Relaxed structures from a DFT study of these cases:
- Si on Zn's site with added H near the interface of amorphous Al2O3 on amorphous InGaZn4O7
- Si on Zn's site near the interface of amorphous Al2O3 on amorphous InGaZn4O7

They can include metastable forms and reference structures, such as a clean host or a free molecule. Learned potentials proposed many of the starting structures, and made any amorphous part.

A periodic cell (Al52Ga11HIn11O155SiZn43, charge +2, net moment 1 μB), relaxed in r2SCAN:
274
Lattice="11 0 0 0 11 0 0 0 25.5228" pbc="T T T"
O 2.191 0.321 0.003
Al 3.626 1.358 0.022
Zn 3.577 4.387 0.029
Zn 0.543 1.305 0.144
O 5.524 3.891 0.158
O 8.559 7.756 0.194
Al 10.676 4.574 0.346
Zn 2.292 6.934 0.334
Zn 10.522 7.898 0.394
Zn 5.09 8.642 0.401
Ga 6.647 0.502 0.511
In 7.553 5.824 0.644
O 7.003 9.733 0.616
O 3.21 8.825 0.795
Zn 8.634 2.317 1.389
O 3.024 5.59 1.44
O 6.032 7.204 1.451
O 3.98 1.894 1.68
O 10.427 1.546 1.802
O 7.759 3.987 2.043
O 6.888 1.375 2.124
O 10.852 4.465 2.145
O 0.885 7.59 2.071
In 7.75 8.456 2.145
In 5.713 3.19 2.237
Zn 4.493 6.492 2.38
Zn 1.374 5.69 2.542
O 8.712 6.611 2.607
Zn 2.371 8.854 2.623
Zn 10.701 10.88 2.728
Ga 3.086 0.953 2.998
O 9.554 9.347 3
O 1.695 10.688 2.972
Zn 0.359 2.748 3.124
O 4.936 4.855 3.335
Zn 10.487 7.636 3.439
In 8.96 4.789 3.599
O 3.844 7.89 3.617
O 7 9.583 3.73
Zn 6.375 0.585 3.818
O 2.183 2.407 3.804
O 4.436 10.961 3.773
O 5.437 2.446 4.44
O 1.998 5.46 4.413
Zn 5.233 9.019 4.404
In 3.471 3.838 4.639
O 10.21 3.339 4.682
Ga 8.719 10.026 4.653
O 10.35 0.164 4.774
Zn 5.796 5.771 4.835
O 1.084 8.449 4.76
O 9.992 6.374 5.035
Zn 1.192 10.43 4.969
Zn 2.702 7.258 5.084
O 7.614 4.981 5.278
O 7.731 0.479 5.39
Zn 4.383 0.652 5.625
O 6.456 7.38 5.609
In 0.42 4.811 5.664
Zn 9.486 1.613 5.869
Ga 8.243 6.88 5.856
O 8.983 8.706 5.962
O 2.527 0.251 6.128
In 6.495 3.235 6.133
O 4.678 4.688 6.09
O 5.025 9.782 6.201
In 10.935 8.085 6.458
O 1.845 3.569 6.649
O 3.421 7.648 6.844
Zn 1.563 1.642 6.939
Zn 6.649 10.761 6.866
O 5.498 1.452 7.1
O 8.323 2.576 7.213
Zn 5.439 8.111 7.211
O 0.71 6.247 7.287
Zn 3.039 9.614 7.273
O 10.777 1.33 7.541
O 1.043 9.293 7.67
O 8.722 6.753 7.753
Zn 4.628 5.112 7.971
O 6.216 3.977 8.175
Zn 2.372 6.897 8.243
Zn 7.265 5.532 8.432
O 6.726 9.544 8.386
Zn 9.835 2.699 8.526
Ga 1.958 3.828 8.497
Zn 10.329 5.637 8.475
Zn 4.229 1.21 8.569
O 5.692 6.725 8.61
Zn 0.186 10.73 8.574
Zn 6.962 2.253 8.699
O 2.547 2.127 8.908
O 3.913 10.307 8.925
In 8.358 8.534 9.047
O 3.071 5.126 9.145
O 0.251 4.004 9.289
O 8.643 4.854 9.677
O 9.58 10.113 9.667
O 5.697 1.411 9.946
O 8.618 2.088 10.046
O 2.356 7.665 9.962
Zn 5.678 10.228 10.038
O 10.44 6.778 10.248
O 1.235 10.96 10.241
Zn 5.5 7.205 10.425
In 2.883 9.581 10.641
Si 9.035 6.07 10.736
O 7.86 7.169 10.692
Ga 8.595 0.348 10.76
In 2.171 1.686 11.005
Ga 1.075 7.202 11.141
Zn 3.456 5.099 11.245
O 4.805 8.802 11.243
Ga 8.273 3.48 11.258
Zn 0.399 4.338 11.329
O 7.188 10.36 11.261
Ga 5.351 2.449 11.416
O 6.523 3.899 11.431
Zn 10.885 10.127 11.383
O 3.661 3.18 11.514
O 3.493 0.265 11.811
O 9.475 4.978 11.904
O 4.937 6.132 11.974
O 1.013 8.768 12.04
O 0.625 2.624 12.085
O 1.63 5.69 12.061
O 9.74 0.397 12.188
O 8.406 2.577 12.923
Zn 6.455 5.342 12.885
O 9.212 8.672 12.945
Zn 4.699 7.844 13.02
H 8.871 7.757 12.98
Zn 7.515 9.669 13.013
O 5.604 1.592 13.134
Ga 10.157 1.964 13.161
Al 4.084 0.515 13.428
O 7.951 6.281 13.728
O 2.936 7.537 13.849
Zn 10.969 8.625 13.755
Zn 9.602 5.38 13.935
Zn 4.273 3.264 14.11
Al 1.952 6.064 14.087
O 6.279 8.364 14.136
O 3.138 1.676 14.23
Ga 7.035 2.377 14.175
Zn 1.532 2.712 14.18
O 2.682 4.425 14.231
O 0.165 6.704 14.235
O 0.189 1.247 14.424
O 10.476 3.748 14.36
O 6.149 4.051 14.367
O 4.18 9.987 14.359
O 7.122 10.705 14.625
O 1.219 9.653 14.83
Al 2.82 8.912 14.956
Al 7.496 7.372 15.075
Al 5.725 9.796 15.317
Al 0.335 0.002 15.583
O 7.796 1.898 15.783
O 9.022 7.798 15.917
O 9.677 10.405 15.941
Al 8.098 0.182 15.998
O 4.287 5.684 16.014
O 1.744 5.99 15.978
Al 10.71 3.76 16.105
Al 5.853 4.779 16.099
Al 0.123 6.731 16.083
O 4.543 3.231 16.17
Al 2.908 4.435 16.172
O 1.447 3.243 16.261
O 6.726 6.391 16.278
O 5.281 0.155 16.596
O 10.052 5.405 16.562
O 3.164 8.404 16.591
O 6.411 8.918 16.711
O 7.37 4.164 16.992
Al 9.706 8.977 17.009
O 0.858 0.535 17.088
O 0.318 8.214 17.077
Al 4.801 1.788 17.152
O 9.82 2.858 17.256
Al 3.506 6.481 17.449
Al 1.576 1.995 17.562
Al 7.937 2.537 17.556
Al 8.52 5.373 17.567
O 7.721 0.047 17.744
Al 6.396 7.468 17.836
O 3.026 4.726 17.946
Al 1.913 8.659 17.854
O 3.247 1.539 17.962
Al 6.075 10.267 18.021
O 6.141 2.349 18.218
O 5.009 6.538 18.46
O 7.766 6.614 18.59
O 2.404 7.197 18.638
O 9.456 9.45 18.694
O 1.062 2.948 18.946
O 2.217 10.046 18.852
O 8.756 1.923 19.132
Al 10.175 3.085 19.13
O 9.159 4.591 19.105
O 5.933 8.824 19.081
Al 8.933 0.162 19.275
Al 3.32 0.353 19.281
O 5.084 0.157 19.355
Al 2.49 4.187 19.516
Al 5.733 3.099 19.747
O 3.929 3.105 20.117
O 6.448 4.693 20.076
O 1.113 5.304 20.082
Al 5.179 5.925 20.112
O 0.715 8.421 20.143
Al 9.987 8.514 20.084
Al 8.172 5.633 20.177
O 10.663 0.267 20.276
Al 1.999 6.968 20.349
Al 1.171 10.152 20.437
O 9.329 7.001 20.488
Al 5.011 8.644 20.589
O 7.739 10.797 20.573
O 3.55 5.58 20.651
O 2.432 0.434 20.811
Al 6.096 0.351 20.908
O 10.505 3.044 20.969
O 3.283 8.342 20.988
O 5.896 2.078 21.177
O 5.84 7.164 21.203
Al 0.549 4.376 21.439
Al 10.729 1.439 21.687
O 9.521 9.195 21.669
O 5.278 9.98 21.681
Al 4.241 2.633 21.865
O 8.359 5.556 22.045
O 2.166 3.767 22.054
O 1.811 6.649 22.155
Al 9.018 7.302 22.214
Al 8.392 10.479 22.247
O 0.949 10.063 22.372
O 9.22 1.125 22.533
Al 3.271 5.346 22.521
Al 2.34 0.318 22.602
O 3.95 1.149 22.796
O 4.699 4.094 22.82
Al 2.95 8.081 22.762
O 6.82 0.324 22.996
O 1.05 1.611 22.962
O 10.777 4.824 22.984
O 7.62 7.952 23.019
Al 5.959 7.233 23.096
O 4.193 6.844 23.175
Al 8.951 4.578 23.346
O 10.418 7.503 23.315
O 7.545 3.385 23.396
Al 10.606 9.324 23.388
Al 5.058 10.558 23.406
Al 7.882 1.666 23.546
O 3.25 9.845 23.509
Al 0.802 6.359 23.671
Al 1.63 3.269 23.78
O 8.953 9.955 23.921
Al 6.036 4.226 23.989
O 2.273 5.101 24.104
O 5.754 8.874 24.123
O 6.519 5.891 24.215
O 1.915 7.875 24.243
Al 7.694 8.892 24.575
O 3.014 2.744 24.753
Al 2.121 9.571 25.034
O 5.052 0.41 25.096
O 0.385 3.155 25.112
O 9.065 4.732 25.133
O 0.292 9.569 25.107
O 8.007 1.48 25.273
O 0.345 6.138 25.444

A periodic cell (Al52Ga11HIn11O155SiZn43, charge +1), relaxed in r2SCAN:
274
Lattice="11 0 0 0 11 0 0 0 25.5228" pbc="T T T"
Al 3.628 1.339 0.021
Zn 3.57 4.343 0.11
Zn 0.569 1.337 0.19
O 5.523 3.888 0.18
Zn 2.364 6.859 0.231
O 8.591 7.747 0.2
Al 10.669 4.595 0.357
Zn 5.073 8.639 0.364
Ga 6.648 0.465 0.491
Zn 10.541 7.911 0.56
O 7.006 9.701 0.588
In 7.506 5.793 0.676
O 3.18 8.794 0.772
Zn 8.648 2.235 1.402
O 5.934 7.213 1.394
O 2.971 5.587 1.466
O 3.974 1.866 1.677
O 10.459 1.538 1.832
O 7.778 3.856 2.047
O 6.87 1.312 2.105
O 10.842 4.467 2.148
In 7.738 8.406 2.138
O 0.797 7.635 2.235
In 5.727 3.145 2.278
Zn 4.457 6.496 2.4
O 8.388 6.466 2.544
Zn 1.315 5.754 2.587
Zn 2.383 8.845 2.596
Zn 10.721 10.872 2.769
Ga 3.088 0.943 3.021
O 9.554 9.344 2.953
O 1.703 10.657 3.023
Zn 0.368 2.767 3.177
O 4.901 4.831 3.307
In 8.984 4.735 3.559
O 3.784 7.88 3.652
O 6.965 9.544 3.689
Zn 6.362 0.52 3.786
O 2.202 2.42 3.792
Zn 10.592 7.82 3.807
O 4.428 10.92 3.763
O 5.406 2.42 4.437
O 1.978 5.491 4.449
Zn 5.234 8.961 4.425
Ga 8.7 9.992 4.608
O 10.271 3.319 4.745
In 3.436 3.874 4.658
O 10.36 0.141 4.815
Zn 5.81 5.738 4.781
O 9.976 6.204 4.853
O 1.024 8.471 5.101
Zn 1.213 10.442 5.052
O 7.581 4.888 5.19
Zn 2.659 7.286 5.168
O 7.735 0.451 5.314
Zn 4.411 0.71 5.578
O 6.472 7.339 5.556
O 9.075 8.521 5.658
In 0.394 4.907 5.754
Ga 8.279 6.751 5.785
Zn 9.528 1.627 5.884
O 2.562 0.37 6.112
In 6.492 3.234 6.147
O 4.691 4.685 6.082
O 5.035 9.768 6.215
O 1.848 3.644 6.682
Zn 6.673 10.798 6.81
O 3.482 7.638 6.887
In 10.904 8.325 6.922
Zn 1.565 1.71 6.964
O 5.502 1.45 7.066
O 8.289 2.498 7.164
Zn 5.535 8.06 7.189
Zn 3.194 9.676 7.255
O 0.662 6.308 7.426
O 10.793 1.499 7.636
O 8.694 6.5 7.599
Zn 4.713 5.206 7.947
O 1.32 9.531 7.894
O 6.217 3.982 8.194
Zn 2.401 6.948 8.291
O 6.93 9.584 8.3
Zn 4.27 1.329 8.55
Ga 2.01 3.916 8.526
Zn 9.765 2.856 8.595
Zn 7.37 5.482 8.579
O 5.774 6.754 8.64
Zn 7.077 2.325 8.737
In 8.734 8.627 8.695
Zn 0.208 10.898 8.69
Zn 10.265 5.748 8.757
O 4.09 10.378 8.941
O 2.629 2.221 8.962
O 3.165 5.196 9.144
O 0.418 4.131 9.415
O 8.844 4.487 9.466
Zn 5.913 10.401 9.747
O 9.646 10.275 9.838
O 5.765 1.464 9.919
O 2.606 7.736 10.03
O 8.589 2.04 10.155
O 1.284 0.139 10.361
O 10.565 7.087 10.383
Zn 5.85 7.256 10.466
O 7.933 7.263 10.488
In 2.923 9.741 10.559
Ga 8.543 0.356 10.889
In 2.253 1.84 11.075
Ga 8.393 3.717 11.117
Zn 3.542 5.181 11.152
Ga 1.266 7.321 11.164
Ga 5.458 2.486 11.4
O 6.6 3.95 11.39
Zn 0.351 4.508 11.367
Si 9.242 6.997 11.41
O 4.904 8.805 11.385
Zn 10.926 10.243 11.436
O 7.102 10.33 11.361
O 3.784 3.27 11.594
H 5.543 9.481 11.686
O 3.638 0.344 11.757
O 9.495 5.378 11.875
O 5.037 6.17 11.918
O 1.166 8.913 12.041
O 0.602 2.728 12.076
O 1.726 5.77 12.091
O 9.62 0.307 12.414
O 9.354 8.212 12.53
Zn 6.507 5.306 12.844
O 8.52 2.815 12.879
Zn 7.767 9.479 13.005
O 5.711 1.619 13.123
Ga 10.173 1.991 13.132
Zn 4.722 7.665 13.137
Al 4.171 0.554 13.399
Zn 0.029 8.547 13.645
O 7.91 6.167 13.816
Zn 9.611 5.373 13.919
O 2.96 7.545 13.884
Zn 4.296 3.295 14.025
O 3.162 1.706 14.14
Ga 7.135 2.478 14.104
Al 1.984 6.063 14.088
O 6.312 8.303 14.114
Zn 1.544 2.762 14.178
O 2.719 4.441 14.252
O 0.221 6.704 14.277
O 4.227 10.01 14.322
O 0.227 1.299 14.402
O 10.575 3.825 14.39
O 6.143 4.062 14.356
O 7.245 10.563 14.579
O 1.209 9.652 14.77
Al 2.835 8.968 14.933
Al 7.507 7.323 15.079
Al 5.778 9.774 15.266
Al 0.369 0.022 15.527
O 7.828 1.885 15.712
Al 8.135 0.176 15.945
O 9.005 7.876 15.854
O 9.728 10.439 15.926
O 4.334 5.694 16.025
O 1.816 5.997 16.019
Al 10.759 3.806 16.128
Al 5.883 4.769 16.086
Al 0.201 6.726 16.109
O 4.551 3.231 16.15
Al 2.97 4.413 16.176
O 1.49 3.253 16.272
O 6.777 6.373 16.333
O 5.343 0.176 16.532
O 10.083 5.448 16.608
O 3.163 8.468 16.572
O 6.348 8.894 16.704
O 0.936 0.518 17.031
O 7.404 4.138 16.953
Al 9.731 8.999 16.972
Al 4.829 1.784 17.119
O 0.333 8.228 17.063
O 9.853 2.863 17.233
Al 3.501 6.47 17.445
Al 1.608 1.986 17.545
Al 7.971 2.519 17.517
Al 8.509 5.381 17.56
O 7.746 0.03 17.695
Al 1.927 8.685 17.838
O 3.28 1.532 17.947
Al 6.399 7.472 17.853
O 3.069 4.714 17.957
Al 6.088 10.263 17.983
O 6.165 2.345 18.193
O 4.996 6.572 18.479
O 7.766 6.608 18.615
O 2.396 7.207 18.617
O 9.475 9.438 18.672
O 1.081 2.928 18.934
O 2.219 10.056 18.86
O 8.784 1.903 19.091
Al 10.191 3.078 19.117
O 9.148 4.568 19.091
O 5.981 8.839 19.09
Al 8.95 0.145 19.254
O 5.097 0.156 19.32
Al 3.332 0.359 19.282
Al 2.5 4.176 19.519
Al 5.735 3.088 19.722
O 3.931 3.083 20.119
O 6.44 4.682 20.058
O 1.116 5.294 20.064
Al 5.178 5.919 20.113
O 0.723 8.419 20.147
Al 9.994 8.492 20.064
Al 8.182 5.615 20.175
O 10.672 0.267 20.268
Al 2.001 6.962 20.336
Al 1.171 10.151 20.443
O 9.371 6.963 20.479
O 7.753 10.804 20.549
O 3.551 5.563 20.648
Al 5.027 8.635 20.576
O 2.441 0.426 20.817
Al 6.11 0.342 20.883
O 10.518 3.046 20.956
O 3.295 8.325 20.972
O 5.912 2.069 21.153
O 5.844 7.157 21.203
Al 0.542 4.393 21.441
O 9.495 9.175 21.633
Al 10.738 1.442 21.683
O 5.272 9.986 21.653
Al 4.272 2.619 21.862
O 8.348 5.548 22.034
O 2.152 3.787 22.066
O 1.808 6.633 22.145
Al 9.021 7.302 22.195
Al 8.404 10.478 22.228
O 0.929 10.073 22.381
O 9.223 1.128 22.518
Al 3.264 5.336 22.527
Al 2.339 0.32 22.608
Al 2.954 8.074 22.744
O 3.957 1.147 22.792
O 4.699 4.081 22.82
O 6.826 0.319 22.971
O 1.057 1.622 22.956
O 10.763 4.834 22.986
O 7.628 7.927 23.029
Al 5.962 7.224 23.1
O 4.191 6.834 23.171
O 10.417 7.502 23.288
O 7.537 3.377 23.408
Al 8.928 4.594 23.363
Al 10.611 9.307 23.42
Al 5.062 10.545 23.387
Al 7.887 1.657 23.541
O 3.245 9.841 23.492
Al 0.779 6.371 23.671
Al 1.633 3.275 23.789
O 8.96 9.948 23.898
Al 6.024 4.213 24.006
O 2.279 5.111 24.125
O 5.744 8.872 24.086
O 6.516 5.875 24.212
O 1.908 7.876 24.212
Al 7.726 8.867 24.581
O 3.015 2.736 24.762
Al 2.105 9.557 25.026
O 5.05 0.393 25.078
O 0.389 3.173 25.12
O 9.061 4.749 25.138
O 0.288 9.538 25.131
O 8.018 1.442 25.262
O 2.184 0.312 25.509
O 0.356 6.166 25.469

A periodic cell (Al52Ga11HIn11O155SiZn43, charge +1), relaxed in r2SCAN:
274
Lattice="11 0 0 0 11 0 0 0 25.5228" pbc="T T T"
Al 3.623 1.341 0.023
Zn 0.547 1.317 0.12
Zn 3.59 4.349 0.105
O 5.533 3.889 0.171
Zn 2.387 6.844 0.187
O 8.581 7.736 0.2
Al 10.655 4.595 0.333
Zn 5.06 8.638 0.354
Ga 6.64 0.45 0.498
Zn 10.532 7.915 0.553
O 6.996 9.688 0.591
In 7.478 5.781 0.653
O 3.174 8.791 0.765
Zn 8.662 2.182 1.388
O 2.974 5.59 1.447
O 5.906 7.21 1.38
O 3.985 1.835 1.687
O 10.466 1.484 1.788
O 7.783 3.808 1.983
O 6.889 1.267 2.123
O 10.84 4.431 2.122
In 7.711 8.378 2.131
O 0.786 7.621 2.227
In 5.748 3.109 2.261
Zn 4.451 6.479 2.4
Zn 1.306 5.74 2.534
O 8.305 6.421 2.546
Zn 2.38 8.802 2.583
Zn 10.712 10.806 2.71
O 9.53 9.296 2.909
Ga 3.091 0.891 3.014
O 1.7 10.613 3.007
Zn 0.37 2.7 3.12
O 4.893 4.792 3.273
In 8.974 4.666 3.486
O 3.774 7.855 3.659
O 6.955 9.527 3.695
Zn 6.366 0.516 3.828
O 2.191 2.354 3.791
Zn 10.575 7.791 3.792
O 4.426 10.892 3.791
O 5.453 2.385 4.406
O 2.003 5.441 4.38
Zn 5.218 8.944 4.417
In 3.447 3.816 4.604
Ga 8.683 9.941 4.592
O 10.335 0.071 4.747
O 10.247 3.224 4.683
O 9.984 6.114 4.747
Zn 5.788 5.681 4.762
Zn 1.179 10.365 5.014
O 7.556 4.794 5.1
O 0.976 8.413 5.118
Zn 2.619 7.249 5.161
O 7.741 0.384 5.391
Zn 4.405 0.6 5.631
In 0.408 4.81 5.611
O 6.484 7.254 5.56
O 9.079 8.417 5.567
Ga 8.286 6.646 5.675
Zn 9.507 1.546 5.838
O 2.547 0.199 6.126
In 6.503 3.186 6.127
O 4.666 4.617 6.057
O 5.084 9.72 6.228
O 1.815 3.549 6.609
Zn 1.608 1.621 6.906
O 3.49 7.582 6.858
In 10.788 8.229 6.925
Zn 6.681 10.748 6.931
O 5.498 1.427 7.062
O 8.348 2.485 7.221
O 0.72 6.239 7.245
Zn 5.528 8.022 7.159
Zn 3.179 9.589 7.311
O 8.762 6.205 7.416
O 10.837 1.236 7.503
Zn 4.617 5.113 7.925
O 1.311 9.242 7.974
O 6.231 3.997 8.142
Zn 2.327 6.97 8.247
Zn 10.301 5.483 8.35
Ga 1.956 3.828 8.449
Zn 7.258 5.588 8.445
Zn 9.875 2.542 8.531
O 6.888 9.58 8.454
Zn 4.289 1.246 8.59
O 5.662 6.719 8.625
Zn 7.031 2.336 8.742
Zn 0.315 10.74 8.679
O 2.594 2.153 8.901
In 8.751 8.756 8.871
O 4.045 10.341 8.95
O 3.051 5.124 9.117
O 0.233 3.916 9.22
O 8.613 5.038 9.774
O 9.661 10.443 9.815
O 5.752 1.485 9.93
O 2.734 7.633 10.03
O 8.649 2.258 10.1
Zn 5.848 10.241 10.056
O 10.813 6.552 10.17
O 1.319 0.06 10.346
Zn 5.028 7.325 10.28
In 2.952 9.706 10.647
Si 9.29 6.21 10.715
O 8.41 7.527 10.746
Ga 8.632 0.551 10.912
In 2.239 1.787 11.039
Ga 1.316 7.228 11.108
Ga 8.314 3.684 11.267
Zn 0.468 4.44 11.261
Zn 3.519 5.096 11.252
O 4.862 8.929 11.298
Ga 5.433 2.466 11.433
O 6.533 3.968 11.438
O 7.178 10.64 11.424
Zn 10.899 10.262 11.481
O 3.747 3.217 11.557
O 3.586 0.379 11.835
O 9.617 5.096 11.915
O 4.936 6.219 11.939
O 1.073 8.809 11.936
O 0.748 2.783 12.139
O 1.754 5.732 12.104
H 9.102 8.291 12.176
O 9.841 0.632 12.278
Zn 6.454 5.429 12.841
O 8.454 2.775 12.945
O 9.33 8.941 12.872
Zn 4.761 7.909 13.02
Zn 7.537 9.736 13.058
O 5.672 1.679 13.18
Ga 10.224 2.186 13.229
Al 4.166 0.581 13.455
O 7.94 6.282 13.729
Zn 0.054 8.641 13.69
Zn 9.637 5.497 13.904
O 2.983 7.601 13.855
Zn 4.336 3.313 14.11
Al 2.022 6.109 14.08
Ga 7.098 2.512 14.183
Zn 1.631 2.764 14.189
O 0.229 6.764 14.241
O 6.32 8.414 14.152
O 3.219 1.712 14.3
O 2.75 4.472 14.265
O 10.507 3.866 14.381
O 6.164 4.147 14.376
O 4.224 10.039 14.367
O 0.24 1.389 14.484
O 7.145 10.741 14.676
O 1.252 9.728 14.777
Al 2.852 8.983 14.949
Al 7.542 7.397 15.039
Al 5.751 9.839 15.344
Al 0.373 0.072 15.558
O 7.831 1.966 15.788
O 9.043 7.876 15.887
O 9.716 10.485 15.94
Al 8.132 0.251 16.006
O 4.329 5.752 16.036
O 1.802 6.047 15.991
Al 10.755 3.835 16.117
Al 5.89 4.85 16.1
Al 0.183 6.785 16.084
O 4.58 3.298 16.195
Al 2.966 4.475 16.187
O 1.488 3.305 16.279
O 6.787 6.452 16.296
O 5.294 0.209 16.613
O 10.097 5.482 16.593
O 3.176 8.477 16.59
O 6.377 8.96 16.747
O 7.396 4.219 16.991
Al 9.735 9.041 16.982
O 0.918 0.552 17.078
O 0.347 8.282 17.056
Al 4.824 1.838 17.155
O 9.86 2.917 17.253
Al 3.51 6.535 17.449
Al 1.601 2.031 17.552
Al 7.967 2.604 17.559
Al 8.535 5.443 17.557
O 7.739 0.074 17.743
Al 6.41 7.52 17.85
Al 1.931 8.722 17.848
O 3.27 1.588 17.973
O 3.058 4.774 17.962
Al 6.083 10.312 18.034
O 6.17 2.392 18.226
O 5.009 6.609 18.478
O 7.77 6.654 18.613
O 2.396 7.245 18.63
O 9.476 9.477 18.682
O 1.084 2.971 18.948
O 2.23 10.086 18.875
O 8.79 1.952 19.114
Al 10.2 3.123 19.123
O 9.159 4.616 19.094
O 5.966 8.874 19.114
Al 8.942 0.189 19.266
Al 3.328 0.404 19.296
O 5.091 0.205 19.366
Al 2.499 4.213 19.515
Al 5.734 3.125 19.752
O 3.927 3.12 20.128
O 6.441 4.721 20.072
O 1.114 5.324 20.073
Al 5.175 5.954 20.111
Al 9.988 8.529 20.072
Al 8.177 5.651 20.171
O 0.716 8.45 20.154
O 10.668 0.293 20.282
Al 1.992 6.992 20.341
Al 1.169 10.181 20.446
O 9.361 7.001 20.483
Al 5.01 8.667 20.588
O 7.748 10.838 20.564
O 3.55 5.595 20.654
O 2.429 0.462 20.83
Al 6.106 0.377 20.922
O 10.517 3.073 20.968
O 3.28 8.352 20.984
O 5.9 2.107 21.186
O 5.829 7.186 21.214
Al 0.547 4.415 21.445
O 9.495 9.202 21.649
Al 10.732 1.468 21.69
O 5.259 10.009 21.669
Al 4.246 2.643 21.87
O 8.347 5.571 22.029
O 2.154 3.799 22.076
O 1.799 6.65 22.15
Al 9.014 7.322 22.198
Al 8.399 10.499 22.237
O 0.928 10.088 22.392
O 9.222 1.147 22.534
Al 3.26 5.36 22.529
Al 2.332 0.335 22.619
Al 2.939 8.096 22.748
O 3.943 1.169 22.81
O 4.683 4.102 22.829
O 6.815 0.34 22.965
O 1.049 1.635 22.973
O 10.762 4.858 22.985
O 7.621 7.939 23.032
Al 5.949 7.245 23.098
O 4.176 6.859 23.184
Al 8.928 4.607 23.347
O 10.404 7.522 23.297
O 7.534 3.395 23.398
Al 10.6 9.327 23.421
Al 5.051 10.554 23.397
Al 7.873 1.676 23.538
O 3.238 9.852 23.5
Al 0.763 6.388 23.669
Al 1.633 3.291 23.795
O 8.948 9.963 23.91
Al 6.021 4.224 23.992
O 2.278 5.128 24.13
O 5.738 8.886 24.085
O 6.498 5.888 24.203
O 1.886 7.895 24.211
Al 7.723 8.867 24.586
O 3.003 2.746 24.783
Al 2.095 9.564 25.03
O 5.045 0.394 25.083
O 0.37 3.173 25.101
O 9.051 4.765 25.119
O 0.275 9.561 25.139
O 7.989 1.44 25.253
O 2.183 0.315 25.507
O 0.35 6.168 25.469
